Relaxed surfaces of Rb2TeO3 (P21/c)

Miller indices refer to the conventional cell with roughly a = 5.7 Å, b = 11.7 Å, c = 7.7 Å, beta = 92.3°. A slab's termination, or an adsorbate's site, needn't be the most stable one. Unless it was free, the lattice is the bulk crystal's, which may come from another functional.

A (100) slab (24 O, 16 Rb and 8 Te atoms), relaxed in r2SCAN+rVV10:
48
Lattice="7.6294 0 0 0 11.6696 0 0 0 25.1019" pbc="T T F"
Rb 1.352 1.134 8.076
Rb 5.167 4.701 8.076
O 6.454 2.205 8.214
O 2.64 3.629 8.214
Te 5.231 0.806 8.367
Te 1.416 5.029 8.367
O 2.554 6.522 8.374
Rb 4.553 8.588 8.394
Rb 0.738 8.916 8.394
O 6.368 10.983 8.374
O 6.639 6.907 9.086
O 2.824 10.598 9.086
O 4.866 0.995 10.192
O 1.051 4.84 10.192
Te 6.498 6.662 10.932
Te 2.683 10.843 10.932
O 1.513 0.637 11.002
O 5.328 5.198 11.002
Rb 7.018 2.766 11.068
Rb 3.204 3.069 11.068
Rb 2.728 6.86 11.242
Rb 6.542 10.644 11.242
O 5.292 8.06 11.288
O 1.478 9.444 11.288
O 6.152 2.226 13.814
O 2.337 3.609 13.814
Rb 1.087 1.025 13.86
Rb 4.902 4.81 13.86
Rb 4.426 8.601 14.034
Rb 0.611 8.903 14.034
O 2.301 6.472 14.1
O 6.116 11.032 14.1
Te 4.946 0.827 14.17
Te 1.131 5.008 14.17
O 6.578 6.83 14.91
O 2.763 10.674 14.91
O 4.805 1.072 16.015
O 0.991 4.763 16.015
O 1.261 0.687 16.728
Rb 6.891 2.754 16.708
Rb 3.077 3.081 16.708
O 5.076 5.148 16.728
Te 6.213 6.641 16.735
Te 2.398 10.864 16.735
O 4.99 8.04 16.888
O 1.175 9.464 16.888
Rb 2.463 6.969 17.026
Rb 6.278 10.535 17.026

A (100) slab (24 O, 16 Rb and 8 Te atoms), relaxed in r2SCAN+rVV10 with the first 24 atoms held:
48
Lattice="7.6294 0 0 0 11.6696 0 0 0 26.4678" pbc="T T F"
O 6.11 2.244 11.519
O 2.296 3.59 11.519
Rb 1.055 1.035 11.746
Rb 4.87 4.8 11.746
O 2.278 6.444 11.821
Rb 4.365 8.623 11.816
Rb 0.55 8.881 11.816
O 6.092 11.06 11.821
Te 4.918 0.851 11.884
Te 1.103 4.984 11.884
O 6.436 6.93 12.747
O 2.621 10.574 12.747
O 4.751 1.095 13.721
O 0.937 4.74 13.721
O 1.28 0.61 14.647
O 5.094 5.225 14.647
Te 6.269 6.685 14.584
Te 2.455 10.819 14.584
Rb 6.822 2.789 14.651
Rb 3.007 3.046 14.651
Rb 2.502 6.87 14.722
Rb 6.317 10.634 14.722
O 5.076 8.079 14.949
O 1.262 9.425 14.949
Te 6.069 6.4 8.159
Te 2.254 11.104 8.159
O 3.916 0.033 8.739
O 1.154 0.836 8.748
O 4.969 4.999 8.748
O 0.102 5.802 8.739
Rb 2.547 7.052 9.02
Rb 6.361 10.452 9.02
Rb 3.36 2.775 9.081
Rb 7.175 3.06 9.081
O 5.587 7.745 9.352
O 1.772 9.76 9.352
O 5.6 1.91 17.116
O 1.785 3.925 17.116
Rb 1.011 1.217 17.448
Rb 4.825 4.618 17.448
Rb 0.198 8.609 17.386
Rb 4.012 8.895 17.386
O 7.27 5.868 17.729
O 2.404 6.67 17.72
O 6.218 10.834 17.72
O 3.456 11.637 17.729
Te 5.118 0.565 18.309
Te 1.303 5.27 18.309

A (011) slab (24 O, 16 Rb and 8 Te atoms), relaxed in r2SCAN+rVV10:
48
Lattice="5.7769 0 0 -0.3397 13.9381 0 0 0 28.0422" pbc="T T F"
O 3.615 2.225 8.011
Te 1.775 2.172 8.18
Rb 4.438 4.823 8.403
O 1.392 3.964 8.511
O 3.475 7.425 9.081
Te 1.638 7.705 9.113
Rb 4.452 9.997 9.317
O 1.558 9.565 9.374
Rb 1.517 12.491 9.794
O 1.633 1.444 9.923
Rb 4.576 1.381 10.436
O 4.582 12.431 10.74
O 1.249 7.123 10.842
Rb 1.485 4.305 11.236
O 4.378 4.122 11.74
Rb 4.323 7.03 11.781
O 4.259 10.065 12.332
Rb 1.37 9.523 12.383
O 2.31 12.201 12.439
Te 4.152 11.929 12.494
Rb 1.602 0.824 12.875
O 4.688 1.707 13.268
Te 4.279 3.52 13.511
O 2.436 3.366 13.749
O 3.34 6.404 14.293
Te 1.498 6.25 14.531
O 1.089 8.063 14.775
Rb 4.175 8.947 15.167
Te 1.285 11.779 15.548
O 3.127 11.507 15.603
Rb 4.406 0.247 15.659
O 1.178 13.644 15.71
Rb 1.454 2.74 16.261
O 1.399 5.649 16.302
Rb 4.292 5.466 16.806
O 4.528 2.647 17.201
O 0.856 11.277 17.302
Rb 1.201 8.389 17.606
O 4.144 8.326 18.119
Rb 3.921 11.218 18.248
O 4.219 0.205 18.668
Rb 0.985 13.712 18.725
Te 4.139 2.066 18.929
O 2.302 2.345 18.961
O 4.384 5.806 19.531
Rb 1.339 4.948 19.639
Te 4.001 7.598 19.862
O 2.162 7.545 20.031

A (001) slab (24 O, 16 Rb and 8 Te atoms), relaxed in r2SCAN+rVV10:
48
Lattice="5.7769 0 0 0 11.6696 0 0 0 32.7828" pbc="T T F"
O 3.371 10.59 8.106
Te 1.535 10.744 8.254
O 1.415 0.536 9.446
O 1.171 9.328 9.418
Rb 4.248 8.461 9.535
Rb 4.354 0.915 9.611
Rb 1.444 2.729 11.284
O 3.257 6.916 11.661
Te 1.419 6.705 11.819
Rb 1.319 10.611 11.889
O 4.497 2.327 12.099
O 4.227 11.144 12.207
O 1.336 5.191 12.93
O 1.034 8.043 13.057
Te 4.101 0.961 13.329
Rb 4.23 4.869 13.348
O 2.252 1.195 13.425
Rb 4.105 8.695 13.741
Rb 1.251 3.116 15.145
O 3.177 10.647 15.538
Rb 1.147 6.932 15.626
Te 1.335 10.89 15.678
O 4.319 3.654 15.924
O 4.03 6.512 15.926
O 1.237 0.677 16.857
O 0.948 9.489 16.859
Te 3.933 5.055 17.105
Rb 4.12 1.097 17.157
O 2.09 4.812 17.245
Rb 4.017 8.951 17.638
Rb 1.162 2.86 19.042
O 3.015 7.03 19.358
Rb 1.037 10.703 19.434
Te 1.166 6.796 19.454
O 4.234 2.208 19.726
O 3.931 11.025 19.853
O 1.04 5.309 20.575
O 0.77 8.162 20.684
Rb 3.948 4.777 20.894
Te 3.848 0.871 20.963
O 2.01 1.081 21.122
Rb 3.823 8.564 21.499
Rb 1.019 2.626 23.248
Rb 0.913 6.75 23.172
O 3.852 6.37 23.336
O 4.096 3.494 23.364
Te 3.732 4.909 24.529
O 1.896 4.755 24.676

A (11-1) slab (36 O, 24 Rb and 12 Te atoms), relaxed in r2SCAN+rVV10:
72
Lattice="9.3624 0 0 -3.3549 12.5816 0 0 0 29.5553" pbc="T T F"
O -0.111 11.728 8.027
Rb -2.071 9.8 8.15
Rb 4.488 5.312 8.317
Rb 1.473 1.093 8.823
O 6.303 7.313 8.882
O 2.689 3.54 9.276
Te 0.927 11.263 9.487
O 5.656 11.287 9.856
O 0.15 9.638 9.971
Te 7.298 6.513 10.246
Rb 4.15 8.678 10.189
O 6.317 4.947 10.512
O 2.782 6.159 10.466
O 8.853 1.475 10.721
Te 1.892 4.52 10.657
Rb 4.986 2.39 10.811
O 0.224 12.395 10.809
Te 4.679 12.41 10.997
O 6.74 7.533 11.705
Rb -1.789 10.287 11.933
O 2.832 3.755 12.075
Rb 0.972 7.941 12.082
Rb 8.03 3.505 12.54
O 5.436 11.968 12.633
Rb 1.804 1.231 12.681
O 3.271 9.339 12.683
Rb 4.559 5.868 12.768
O 0.523 5.512 13.323
O 5.94 1.79 13.4
Rb 1.654 11.625 13.439
Te 4.555 9.45 14.03
O -0.322 9.34 14.29
Rb -1.737 6.798 14.458
Te 1.502 4.657 14.662
O -0.939 12.088 14.684
O 0.619 3.005 14.76
O 6.091 4.303 14.795
Te 5.208 2.651 14.894
O 4.294 7.801 14.871
Rb 8.446 0.509 15.097
O 3.677 10.549 15.265
Te -1.2 10.44 15.525
Rb 1.701 8.264 16.116
O 6.187 1.796 16.233
O 0.769 5.518 16.155
Rb 2.15 1.439 16.787
Rb 4.906 6.077 16.875
O -2.081 7.922 16.922
O 0.084 10.55 16.872
Rb 8.043 3.803 17.015
O 3.878 3.553 17.48
Rb 2.382 11.948 17.473
Rb 5.144 9.602 17.622
O 5.977 12.356 17.85
Te -1.324 7.48 18.558
Rb 1.724 4.918 18.744
O 3.131 7.495 18.746
O 7.22 5.833 18.835
Te 4.818 2.788 18.898
O 0.393 2.361 19.043
O 3.928 1.149 19.089
Te 8.775 0.795 19.309
Rb -0.795 11.212 19.366
O 3.205 10.252 19.584
O 7.061 8.602 19.7
Te 2.428 8.627 20.068
O 4.021 3.768 20.28
Rb 5.236 6.215 20.732
O -2.948 12.576 20.673
Rb 2.222 1.995 21.238
Rb 5.426 10.09 21.405
O 3.465 8.161 21.528

A (010) slab (12 O, 8 Rb and 4 Te atoms), relaxed in r2SCAN+rVV10:
24
Lattice="5.7769 0 0 -0.3397 7.6218 0 0 0 27.312" pbc="T T F"
Rb 1.478 0.691 8.078
O 4.454 1.25 8.466
O 2.286 2.682 9.671
Te 4.133 2.529 9.797
Rb 4.131 6.428 9.763
O 1.257 6.333 10.108
O 4.311 1.448 11.326
Te 1.295 5.055 11.483
O 3.118 4.961 11.849
Rb 1.394 1.172 11.872
O 0.782 6.144 12.917
Rb 3.993 7.047 13.576
Rb 4.163 3.236 13.736
O 0.951 2.333 14.395
Rb 1.224 4.982 15.44
O 3.287 1.15 15.463
Te 1.464 1.244 15.829
O 4.141 5.259 15.986
O 1.427 2.522 17.204
Rb 4.301 2.617 17.549
Te 3.963 6.34 17.515
O 2.116 6.493 17.641
O 4.284 5.061 18.846
Rb 1.308 4.502 19.234

A (100) slab (36 O, 24 Rb and 12 Te atoms), relaxed in r2SCAN+rVV10 with the first 24 atoms held:
72
Lattice="7.6294 0 0 0 11.6696 0 0 0 30.873" pbc="T T F"
O 6.11 2.244 13.721
O 2.296 3.59 13.721
Rb 1.055 1.035 13.949
Rb 4.87 4.8 13.949
O 2.278 6.444 14.024
Rb 4.365 8.623 14.019
Rb 0.55 8.881 14.019
O 6.092 11.06 14.024
Te 4.918 0.851 14.086
Te 1.103 4.984 14.086
O 6.436 6.93 14.949
O 2.621 10.574 14.949
O 4.751 1.095 15.924
O 0.937 4.74 15.924
O 1.28 0.61 16.849
O 5.094 5.225 16.849
Te 6.269 6.685 16.787
Te 2.455 10.819 16.787
Rb 6.822 2.789 16.854
Rb 3.007 3.046 16.854
Rb 2.502 6.87 16.924
Rb 6.317 10.634 16.924
O 5.076 8.079 17.152
O 1.262 9.425 17.152
Rb 1.384 1.13 8.095
Rb 5.199 4.705 8.095
O 6.48 2.204 8.2
O 2.665 3.631 8.2
Te 5.261 0.802 8.36
Te 1.447 5.032 8.36
O 2.587 6.524 8.36
Rb 4.579 8.597 8.407
Rb 0.764 8.907 8.407
O 6.402 10.981 8.36
O 6.651 6.914 9.125
O 2.837 10.59 9.125
O 4.903 0.991 10.185
O 1.088 4.844 10.185
O 1.527 0.632 11.042
O 5.341 5.203 11.042
Te 6.516 6.662 10.97
Te 2.701 10.842 10.97
Rb 7.065 2.769 11.058
Rb 3.25 3.065 11.058
Rb 2.759 6.86 11.22
Rb 6.574 10.644 11.22
O 5.322 8.069 11.336
O 1.507 9.436 11.336
O 5.865 2.234 19.537
O 2.05 3.601 19.537
Rb 0.798 1.025 19.653
Rb 4.613 4.809 19.653
O 2.031 6.467 19.831
Rb 4.122 8.604 19.815
Rb 0.307 8.9 19.815
O 5.845 11.038 19.831
Te 4.671 0.827 19.903
Te 0.856 5.008 19.903
O 6.284 6.826 20.688
O 2.469 10.679 20.688
O 4.535 1.08 21.748
O 0.721 4.755 21.748
O 0.97 0.689 22.513
Rb 6.608 2.763 22.466
Rb 2.793 3.072 22.466
O 4.785 5.146 22.513
Te 5.925 6.637 22.513
Te 2.111 10.867 22.513
O 4.707 8.039 22.673
O 0.892 9.466 22.673
Rb 2.174 6.965 22.778
Rb 5.988 10.54 22.778
